Relaxed structures: Fm-3m DyH2(110) on Ibam Ba2ZnBi2(011)

6 cells of DyH2(110) on 2 of Ba2ZnBi2(011), with [1-10] along [100]; the film is strained by +3.5% and −0.1% in the plane and −1.0% along its normal. The learned potential PET-MAD placed the film on the substrate, for up to three pairs of terminations. DFT then relaxed up to 6 Å on each side of the interface, with the rest of the substrate held and the rest of the film rigid, and the same atoms of each slab alone.

The interface (28 Ba, 28 Bi, 42 Dy, 84 H and 14 Zn atoms), relaxed in r2SCAN+rVV10:
196
Lattice="7.3039 0 0 0 16.041 0 0 0 48" pbc="T T F"
Bi 5.774 3.57 6.979
Bi 2.122 11.591 6.979
Ba 2.049 3.304 7.274
Ba 5.7 11.325 7.274
Zn 6.791 5.756 7.992
Zn 3.139 13.777 7.992
Ba 5.768 0.446 8.71
Ba 2.116 8.466 8.71
Bi 2.145 0.104 8.84
Bi 5.797 8.125 8.84
Bi 1.476 5.234 10.177
Bi 5.128 13.255 10.177
Ba 5.037 4.831 10.475
Ba 1.385 12.852 10.475
Zn 7.271 7.41 11.139
Zn 3.619 15.431 11.139
Ba 1.513 1.924 11.893
Ba 5.165 9.945 11.893
Bi 5.179 1.633 12.037
Bi 1.528 9.654 12.037
Bi 5.776 6.742 13.473
Bi 2.124 14.763 13.473
Ba 2.139 6.451 13.616
Ba 5.791 14.471 13.616
Zn 3.652 0.962 14.346
Zn 0 8.982 14.346
Ba 5.791 3.493 15.075
Ba 2.139 11.514 15.075
Bi 2.124 3.202 15.218
Bi 5.776 11.222 15.218
Bi 5.179 0.29 16.654
Bi 1.528 8.311 16.654
Ba 1.513 -0.001 16.798
Ba 5.165 8.02 16.798
Zn 3.652 2.53 17.527
Zn 0 10.551 17.527
Ba 1.513 5.062 18.256
Ba 5.165 13.082 18.256
Bi 5.179 4.77 18.4
Bi 1.528 12.791 18.4
Bi 2.124 1.859 19.835
Bi 5.776 9.879 19.835
Ba 5.791 1.568 19.979
Ba 2.139 9.588 19.979
Zn 3.652 4.099 20.708
Zn 0 12.119 20.708
Ba 5.791 6.63 21.437
Ba 2.139 14.651 21.437
Bi 2.124 6.339 21.581
Bi 5.776 14.36 21.581
Ba 1.45 3.19 23.123
Bi 5.091 3.431 23.093
Bi 1.505 11.444 23.116
Ba 5.17 11.227 23.186
Zn 0.127 13.73 23.84
Zn 3.599 5.7 23.967
Ba 5.316 0.078 24.622
Ba 1.482 8.228 24.58
Bi 1.665 15.895 24.577
Bi 5.108 8.031 24.654
Bi 2.015 5.216 26.29
Ba 5.757 4.929 26.486
Ba 2.127 12.98 26.463
Bi 5.803 13.114 27.016
Ba 2.177 1.863 27.194
Zn 3.728 7.294 27.189
Bi 5.871 1.656 27.534
Ba 5.844 9.695 27.646
Bi 2.164 9.733 28.507
Zn 6.179 15.21 28.88
H 2.232 13.6 29.516
H 2.244 0.51 29.786
H 2.23 2.939 29.872
H 5.941 5.781 29.899
H 5.937 8.378 29.918
H 5.882 11.043 29.937
H 2.257 5.746 29.974
Dy 0.483 7.09 30.046
Dy 0.337 12.437 29.968
Dy 4.059 12.37 29.977
Dy 4.075 7.087 30.08
Dy 0.283 1.667 30.201
Dy 4.173 1.688 30.204
H 5.892 3.027 30.271
H 5.841 13.366 30.46
H 2.251 7.633 31.147
H 2.216 11.898 31.069
H 5.883 1.071 31.293
Dy 2.224 15.112 31.639
H 0.469 5.739 31.749
H 0.345 11.049 31.739
H 4.127 11.043 31.746
H 0.456 13.703 31.739
H 3.992 13.703 31.719
H 4.009 0.261 31.834
H 0.408 3.097 31.834
H 4.095 3.101 31.84
Dy 2.252 4.319 31.75
Dy 5.913 4.493 31.805
H 4.054 5.69 31.767
H 0.378 8.44 31.753
H 4.111 8.477 31.772
Dy 2.236 9.748 31.787
Dy 5.897 9.714 31.805
Dy 5.884 15.022 31.817
H 0.455 0.276 31.863
H 2.234 0.307 33.549
H 2.248 5.725 33.548
H 2.236 13.745 33.521
H 5.894 0.363 33.626
Dy 0.454 1.702 33.627
Dy 4.026 1.695 33.634
H 2.244 3.047 33.603
H 5.893 3.029 33.582
H 5.897 5.737 33.647
Dy 0.389 7.058 33.616
Dy 4.098 7.061 33.611
H 2.243 8.396 33.57
H 5.897 8.403 33.61
H 2.237 11.066 33.58
H 5.894 11.067 33.58
Dy 0.401 12.38 33.618
Dy 4.075 12.383 33.62
H 5.888 13.699 33.608
H 0.415 0.359 35.394
H 4.067 0.359 35.394
H 0.416 3.042 35.397
H 4.068 3.042 35.397
Dy 2.242 4.374 35.396
Dy 5.894 4.374 35.396
H 0.415 5.706 35.394
H 4.067 5.706 35.394
H 0.416 8.389 35.397
H 4.068 8.389 35.397
Dy 2.242 9.721 35.396
Dy 5.894 9.721 35.396
H 0.415 11.053 35.394
H 4.067 11.053 35.394
H 0.416 13.736 35.397
H 4.068 13.736 35.397
Dy 2.242 15.068 35.396
Dy 5.894 15.068 35.396
H 2.242 0.346 37.214
H 5.894 0.346 37.214
Dy 0.417 1.699 37.2
Dy 4.069 1.699 37.2
H 2.242 3.057 37.211
H 5.894 3.057 37.211
H 2.242 5.693 37.214
H 5.894 5.693 37.214
Dy 0.417 7.046 37.2
Dy 4.069 7.046 37.2
H 2.242 8.404 37.211
H 5.894 8.404 37.211
H 2.242 11.04 37.214
H 5.894 11.04 37.214
Dy 0.417 12.393 37.2
Dy 4.069 12.393 37.2
H 2.242 13.751 37.211
H 5.894 13.751 37.211
H 0.417 0.332 39.023
H 4.069 0.332 39.023
H 0.42 3.07 39.027
H 4.072 3.07 39.027
H 0.417 5.679 39.023
H 4.069 5.679 39.023
H 0.42 8.417 39.027
H 4.072 8.417 39.027
H 0.417 11.026 39.023
H 4.069 11.026 39.023
H 0.42 13.764 39.027
H 4.072 13.764 39.027
Dy 2.246 4.373 39.087
Dy 5.898 4.373 39.087
Dy 2.246 9.72 39.087
Dy 5.898 9.72 39.087
Dy 2.246 15.067 39.087
Dy 5.898 15.067 39.087
Dy 0.427 1.698 40.653
Dy 4.078 1.698 40.653
Dy 0.427 7.045 40.653
Dy 4.078 7.045 40.653
Dy 0.427 12.392 40.653
Dy 4.078 12.392 40.653
H 2.253 0.447 40.98
H 5.905 0.447 40.98
H 2.249 2.954 40.983
H 5.901 2.954 40.983
H 2.253 5.794 40.98
H 5.905 5.794 40.98
H 2.249 8.301 40.983
H 5.901 8.301 40.983
H 2.253 11.141 40.98
H 5.905 11.141 40.98
H 2.249 13.648 40.983
H 5.901 13.648 40.983

The strained slab of Fm-3m DyH2(110) alone (42 Dy and 84 H atoms), relaxed in r2SCAN+rVV10:
126
Lattice="7.3039 0 0 0 16.041 0 0 0 25.6" pbc="T T F"
H 2.257 0.423 7.301
H 5.909 0.423 7.301
H 2.257 2.964 7.3
H 5.909 2.964 7.3
H 2.257 5.77 7.301
H 5.909 5.77 7.301
H 2.257 8.311 7.3
H 5.909 8.311 7.3
H 2.257 11.117 7.301
H 5.909 11.117 7.301
H 2.257 13.658 7.3
H 5.909 13.658 7.3
Dy 0.431 1.694 7.581
Dy 4.083 1.694 7.581
Dy 0.431 7.041 7.581
Dy 4.083 7.041 7.581
Dy 0.431 12.388 7.581
Dy 4.083 12.388 7.581
Dy 2.256 4.367 9.148
Dy 5.908 4.367 9.148
Dy 2.256 9.714 9.148
Dy 5.908 9.714 9.148
Dy 2.256 15.061 9.148
Dy 5.908 15.061 9.148
H 0.43 0.319 9.192
H 4.082 0.319 9.192
H 0.43 3.069 9.191
H 4.082 3.069 9.191
H 0.43 5.666 9.192
H 4.082 5.666 9.192
H 0.43 8.416 9.191
H 4.082 8.416 9.191
H 0.43 11.013 9.192
H 4.082 11.013 9.192
H 0.43 13.763 9.191
H 4.082 13.763 9.191
H 2.254 0.338 11.001
H 5.906 0.338 11.001
Dy 0.428 1.694 11.004
Dy 4.08 1.694 11.004
H 2.254 3.05 11.001
H 5.906 3.05 11.001
H 2.254 5.685 11.001
H 5.906 5.685 11.001
Dy 0.428 7.041 11.004
Dy 4.08 7.041 11.004
H 2.254 8.397 11.001
H 5.906 8.397 11.001
H 2.254 11.032 11.001
H 5.906 11.032 11.001
Dy 0.428 12.388 11.004
Dy 4.08 12.388 11.004
H 2.254 13.744 11.001
H 5.906 13.744 11.001
H 0.426 0.352 12.8
H 4.078 0.352 12.8
H 0.428 3.035 12.803
H 4.08 3.035 12.803
Dy 2.253 4.367 12.802
Dy 5.905 4.367 12.802
H 0.426 5.699 12.8
H 4.078 5.699 12.8
H 0.428 8.382 12.803
H 4.08 8.382 12.803
Dy 2.253 9.714 12.802
Dy 5.905 9.714 12.802
H 0.426 11.046 12.8
H 4.078 11.046 12.8
H 0.428 13.729 12.803
H 4.08 13.729 12.803
Dy 2.253 15.061 12.802
Dy 5.905 15.061 12.802
H 2.253 0.339 14.62
H 5.905 0.339 14.62
Dy 0.429 1.692 14.606
Dy 4.081 1.692 14.606
H 2.253 3.049 14.617
H 5.905 3.049 14.617
H 2.253 5.686 14.62
H 5.905 5.686 14.62
Dy 0.429 7.039 14.606
Dy 4.081 7.039 14.606
H 2.253 8.396 14.617
H 5.905 8.396 14.617
H 2.253 11.033 14.62
H 5.905 11.033 14.62
Dy 0.429 12.386 14.606
Dy 4.081 12.386 14.606
H 2.253 13.743 14.617
H 5.905 13.743 14.617
H 0.429 0.325 16.429
H 4.081 0.325 16.429
H 0.431 3.063 16.433
H 4.083 3.063 16.433
H 0.429 5.672 16.429
H 4.081 5.672 16.429
H 0.431 8.41 16.433
H 4.083 8.41 16.433
H 0.429 11.019 16.429
H 4.081 11.019 16.429
H 0.431 13.757 16.433
H 4.083 13.757 16.433
Dy 2.258 4.366 16.493
Dy 5.909 4.366 16.493
Dy 2.258 9.713 16.493
Dy 5.909 9.713 16.493
Dy 2.258 15.06 16.493
Dy 5.909 15.06 16.493
Dy 0.438 1.69 18.059
Dy 4.09 1.69 18.059
Dy 0.438 7.037 18.059
Dy 4.09 7.037 18.059
Dy 0.438 12.384 18.059
Dy 4.09 12.384 18.059
H 2.264 0.44 18.386
H 5.916 0.44 18.386
H 2.26 2.947 18.389
H 5.912 2.947 18.389
H 2.264 5.787 18.386
H 5.916 5.787 18.386
H 2.26 8.294 18.389
H 5.912 8.294 18.389
H 2.264 11.134 18.386
H 5.916 11.134 18.386
H 2.26 13.641 18.389
H 5.912 13.641 18.389
